Relaxed structures: amorphous C61B24N15 at 3.048 g/cm³

A learned potential made each cell by melting and quenching, and DFT then relaxed it at 0 K.

A cell of the glass, at a fixed density (B25C62N15), relaxed in r2SCAN+rVV10:
102
Lattice="8.739 0 0 0 8.739 0 0 0 8.739" pbc="T T T"
C 0.838 8.298 0.139
B 2.429 8.42 0.132
C 6.723 8.355 0.185
B 2.77 2.427 0.522
B 7.014 6.759 0.5
B 4.419 7.223 0.463
C 4.211 4.364 0.604
N 1.306 5.565 0.58
C 5.226 2.166 0.739
B 4.518 0.807 0.843
N 2.995 0.912 0.877
N 3.097 7.279 0.911
C 6.608 2.748 1.011
C 5.322 4.963 1.072
C 5.533 6.38 1.052
C 4.081 3.022 1.172
C 1.589 3.231 1.329
C 0.005 1.451 1.371
B 2.195 6.36 1.449
C 0.391 0.051 1.455
C 6.722 0.319 1.467
C 6.323 4.082 1.781
N 7.835 6.116 1.809
C 7.324 1.615 1.87
B 1.174 4.67 1.877
C 1.102 2.096 2.127
C 7.581 4.849 2.08
B 2.231 0.977 2.209
C 5.616 7.067 2.371
C 6.046 8.44 2.455
C 0.383 8.255 2.745
C 4.208 2.979 2.766
N 8.65 4.251 2.824
N 1.599 6.02 2.753
B 0.124 6.752 2.87
C 5.544 3.715 3.112
C 7.168 1.615 3.411
B 0.599 2.761 3.379
C 2.937 0.679 3.505
B 3.157 3.88 3.496
N 5.603 6.522 3.549
C 4.038 1.655 3.624
C 6.305 0.278 3.763
C 0.36 0.243 3.953
C 6.441 2.866 4.027
N 1.927 3.197 4.05
N 3.507 5.138 4.023
B 5.104 5.129 3.952
C 8.522 1.619 4.128
B 8.336 4.958 4.239
B 2.238 6.019 4.153
N 8.018 6.578 4.256
B 6.6 7.354 4.415
C 5.115 0.954 4.496
C 3.168 8.408 4.521
B 2.546 1.908 4.563
C 7.228 3.93 4.847
N 0.946 5.143 5.04
C 2.2 7.474 5.058
C 5.733 2.107 5.169
C 0.805 8.282 5.222
B 1.703 3.939 5.281
C 5.96 4.741 5.276
C 4.318 8.687 5.263
N 8.336 1.764 5.592
C 8.612 7.196 5.602
C 2.037 1.674 6.028
C 7.821 3.154 5.999
C 6.321 7.211 5.992
B 6.933 1.92 6.136
C 4.876 2.804 6.119
B 6.634 5.725 6.114
C 5.021 4.202 6.23
C 0.468 5.93 6.174
C 4.91 7.597 6.151
B 0.744 0.828 6.296
B 3.283 0.86 6.519
C 1.946 3.161 6.523
C 2.596 7.087 6.532
C 4.006 6.494 6.613
C 7.517 7.63 6.788
C 7.95 5.348 6.933
C 4.211 5.091 6.95
C 4.198 2.01 7.076
C 1.516 6.273 7.175
N 8.248 3.868 7.273
N 3.046 8.351 7.389
N 6.766 1.466 7.523
C 4.407 7.8 7.54
B 3.117 3.012 7.626
C 1.079 3.774 7.591
C 7.514 0.156 7.732
C 0.232 0.576 7.865
C 7.845 6.481 7.93
B 5.316 1.459 8.03
C 1.869 5.061 8.032
C 3.382 4.554 8.065
B 7.544 2.634 8.367
B 0.601 6.804 8.405
C 5.213 8.53 8.57
C 0.156 1.862 8.686
C 1.234 2.872 8.719

A cell of the glass, at a fixed density (B23C60N15), relaxed in r2SCAN+rVV10:
98
Lattice="8.6291 0 0 0 8.6291 0 0 0 8.6291" pbc="T T T"
C 5.825 0.259 0.129
B 3.05 2.011 0.164
C 4.006 4.239 0.29
C 7.107 8.073 0.272
N 1.01 8.315 0.372
B 0.378 2.334 0.493
N 3.218 0.519 0.61
C 4.38 2.874 0.572
N 1.778 2.577 0.673
B 0.406 4.841 0.782
C 3.922 6.662 0.822
C 6.715 6.724 0.866
B 8.281 0.113 1.079
B 4.653 0.339 1.246
B 4.418 5.315 1.2
C 7.595 4.385 1.343
N 8.079 1.652 1.363
B 2.131 8.35 1.397
C 7.76 5.915 1.531
N 1.455 4.648 1.767
N 4.475 7.577 1.789
B 2.11 3.421 1.869
C 3.061 7.131 1.938
C 4.621 2.675 2.093
B 5.799 6.993 2.227
N 4.9 1.262 2.377
C 0.08 6.527 2.381
N 5.096 5.225 2.467
C 8.625 8.059 2.529
C 7.947 2.228 2.679
C 7.243 3.613 2.695
B 5.651 3.679 2.786
C 1.351 0.036 2.862
C 3.316 3.08 2.909
B 1.398 5.608 2.886
N 2.792 6.247 3.005
C 1.584 1.406 3.165
C 0.675 2.462 3.159
B 3.875 5.324 3.323
N 6.287 7.931 3.254
B 5.813 0.747 3.417
C 7.636 8.402 3.643
C 7.341 1.293 3.74
C 2.816 1.948 3.823
C 3.845 4.046 4.167
B 1.864 8.198 4.241
B 3.85 0.896 4.332
C 0.916 3.315 4.315
C 5.282 3.578 4.337
C 7.475 4.208 4.275
N 1.112 4.876 4.268
B 8.364 5.392 4.365
N 3.229 8.295 4.617
N 5.209 1.034 4.917
C 6.156 4.623 4.927
N 7.652 6.453 4.926
C 2.107 2.712 4.967
B 6.206 6.176 4.996
C 8.03 7.799 5.031
C 7.389 1.972 5.129
C 8.272 3.196 5.153
C 5.737 2.354 5.305
B 3.652 7.163 5.34
C 3.005 3.841 5.378
C 0.856 8.077 5.401
B 1.894 5.016 5.605
C 5.133 7.018 5.719
B 5.693 8.525 5.96
C 2.534 6.351 6.131
C 7.252 8.313 6.224
B 1.647 2.054 6.319
C 0.838 0.705 6.409
C 7.944 0.96 6.41
C 6.107 4.368 6.41
C 1.337 7.213 6.531
C 5.32 3.154 6.671
C 0.275 3.34 6.67
C 3.749 3.442 6.651
C 0.895 4.584 6.838
C 3.09 2.093 7.056
C 3.82 0.892 7.215
B 5.113 6.823 7.241
C 3.227 5.906 7.322
C 5.225 0.541 7.359
C 7.447 1.712 7.489
B 0.268 6.636 7.467
C 7.486 7.397 7.525
C 6.55 4.927 7.573
C 1.504 8.413 7.626
C 3.588 4.553 7.658
C 8.046 2.922 7.834
C 3.033 8.454 7.905
N 0.647 5.311 7.987
C 6.422 6.325 7.974
C 6.166 1.493 8.054
C 3.676 7.038 8.078
C 5.625 2.824 8.264
C 6.88 3.826 8.562

A cell of the glass, at a fixed density (B25C62N15), relaxed in r2SCAN+rVV10:
102
Lattice="8.739 0 0 0 8.739 0 0 0 8.739" pbc="T T T"
C 7.66 2.083 0.183
N 5.14 1.378 0.329
B 4.534 2.679 0.488
C 4.441 6.411 0.505
C 7.255 7.239 0.503
C 3.215 7.298 0.526
C 3.137 5.829 0.703
C 0.094 7.235 0.676
B 1.499 2.851 0.855
B 6.931 4.831 0.918
C 8.042 8.465 0.949
B 2.336 0.685 1.095
C 6.621 6.331 1.472
B 4.953 0.73 1.554
C 7.522 2.438 1.559
N 1.568 1.691 1.68
C 5.193 6.674 1.745
B 3.232 8.204 1.813
C 3.947 2.91 1.894
C 7.101 3.718 1.875
B 0.042 6.355 1.927
B 1.191 4.023 2.066
N 1.014 5.401 2.118
N 4.843 8.13 2.103
B 2.327 6.068 2.241
C 8.094 0.065 2.424
C 4.613 1.875 2.481
C 7.682 1.465 2.624
C 7.394 6.508 2.703
N 2.323 7.532 2.892
C 4.735 5.879 3.03
B 1.572 1.933 3.106
B 3.308 3.746 3.088
C 3.378 5.302 3.077
C 6.879 4.065 3.232
C 7.096 7.924 3.26
B 0.979 8.376 3.315
N 1.604 3.38 3.359
B 5.46 8.276 3.489
C 7.036 5.453 3.645
C 5.657 4.924 3.668
C 4.621 1.866 3.84
C 7.414 1.77 3.92
N 1.614 0.857 3.982
N 4.732 7.11 4.159
B 3.136 7.328 4.231
C 7.223 3.128 4.336
N 4.992 0.749 4.398
C 4.048 3.084 4.412
N 0.298 7.628 4.507
B 2.876 5.643 4.557
B 0.316 6.163 4.635
C 1.14 3.974 4.67
N 1.409 5.368 4.665
C 7.6 8.015 4.659
C 5.06 4.237 4.883
C 7.622 5.711 4.912
B 7.683 0.774 5.032
B 2.3 0.519 5.183
C 8.466 3.514 5.16
C 6.335 3.66 5.549
C 6.948 6.905 5.526
C 5.41 7.014 5.457
C 3.212 2.782 5.626
C 3.962 5.088 5.643
C 2.472 7.704 5.614
C 1.946 3.538 5.811
C 7.535 4.573 5.791
B 0.989 7.695 5.794
B 4.632 0.807 5.858
C 3.127 1.418 6.151
C 8.428 1.229 6.259
C 0.06 2.531 6.255
C 3.191 4.061 6.373
B 4.819 7.956 6.535
B 4.409 6.278 6.643
N 5.59 1.541 6.691
B 6.345 2.669 6.739
C 3.249 7.436 6.809
C 7.527 6.707 6.95
C 1.034 3.328 7.025
C 7.835 5.137 7.128
C 0.096 7.619 7.08
C 8.479 0.333 7.383
C 0.495 4.734 7.396
C 2.545 1.488 7.525
N 5.802 8.212 7.588
C 3.128 3.966 7.841
B 5.603 0.804 7.898
N 7.178 2.953 7.966
C 1.297 5.611 7.991
C 5.243 6.103 8.014
C 6.492 7.076 7.982
C 2.041 2.807 8.074
B 5.511 4.644 8.103
C 2.482 7.758 8.077
N 4.489 3.688 8.24
C 7.026 4.371 8.203
C 0.972 7.058 8.191
C 2.31 0.448 8.336
C 2.549 5.156 8.427
C 8.101 0.765 8.636

A cell of the glass, at a fixed density (B25C62N15), relaxed in r2SCAN+rVV10:
102
Lattice="8.739 0 0 0 8.739 0 0 0 8.739" pbc="T T T"
B 4.977 8.307 0.068
N 0.174 8.355 0.065
C 2.026 1.561 0.256
B 7.261 2.281 0.263
N 6.488 7.925 0.253
C 3.583 1.805 0.422
C 4.262 6.812 0.392
C 4.97 5.401 0.534
C 1.54 8.587 0.532
C 2.127 7.083 0.659
C 3.606 4.547 0.798
N 8.622 5.471 0.87
B 7.689 8.446 0.85
N 4.16 0.525 1.114
C 3.743 3.081 1.318
B 5.311 3.138 1.399
B 7.497 4.466 1.394
B 1.019 6.209 1.5
C 5.936 4.815 1.607
N 3.33 7.008 1.614
C 1.675 1.835 1.783
B 7.402 1.908 1.895
C 1.695 0.301 1.973
B 3.259 5.461 2.123
B 3.257 8.497 2.19
C 7.892 0.348 2.254
B 4.96 0.927 2.281
N 8.104 3.295 2.343
C 5.89 2.082 2.384
C 2.834 2.63 2.463
N 1.838 5.172 2.49
C 0.767 2.8 2.631
N 0.517 7.058 2.767
C 0.563 8.575 2.799
C 5.453 4.774 2.916
C 1.856 3.768 3.013
B 7.95 6.405 3.078
N 4.19 5.006 3.23
C 6.7 7.146 3.221
C 6.928 8.496 3.186
N 4.112 0.403 3.375
B 1.097 5.787 3.646
C 3.378 1.745 3.687
C 7.723 3.814 3.666
C 5.732 2.603 3.769
C 6.242 4.02 3.89
C 8.368 5.158 3.918
B 0.665 2 4.099
C 0.869 0.385 4.187
C 4.364 2.615 4.411
C 6.548 0.374 4.467
C 7.978 2.536 4.518
C 2.181 4.032 4.526
B 3.758 4.12 4.46
C 6.701 1.863 4.647
B 6.167 6.754 4.6
B 2.231 1.186 4.666
B 4.916 8.691 4.763
N 4.876 7.24 4.889
C 1.7 5.597 5.132
C 0.136 8.361 5.185
C 1.662 2.857 5.292
B 4.15 6.203 5.321
B 5.957 4.544 5.395
C 8.089 5.382 5.415
C 7.52 8.453 5.386
N 4.453 4.808 5.623
C 6.722 5.898 5.727
C 2.757 6.256 5.748
C 4.706 2.155 5.819
B 0.187 2.704 5.787
C 6.232 2.157 6.036
C 2.831 0.688 6.102
C 4.367 0.704 6.063
C 0.557 5.957 6.1
C 8.15 4.064 6.202
C 0.727 7.546 6.317
C 6.684 3.565 6.464
B 2.18 8.185 6.549
B 2.476 2.275 6.595
C 7.216 8.4 6.79
C 3.978 2.814 6.938
C 6.558 1.023 7.043
C 2.759 6.907 6.973
N 0.143 1.94 7.128
B 4.12 4.386 7.095
C 0.406 4.82 7.18
C 6.28 6.16 7.167
C 5.067 0.665 7.503
B 8.624 8.108 7.461
C 7.722 1.66 7.743
C 6.622 7.376 7.666
B 1.628 3.995 7.848
C 1.427 2.409 7.859
C 6.284 3.87 7.887
C 5.478 5.095 7.899
C 4.547 1.994 8.058
C 2.882 4.833 8.238
C 2.904 6.352 8.27
C 8.494 4.873 8.449
N 5.727 2.746 8.686
N 7.53 3.898 8.722
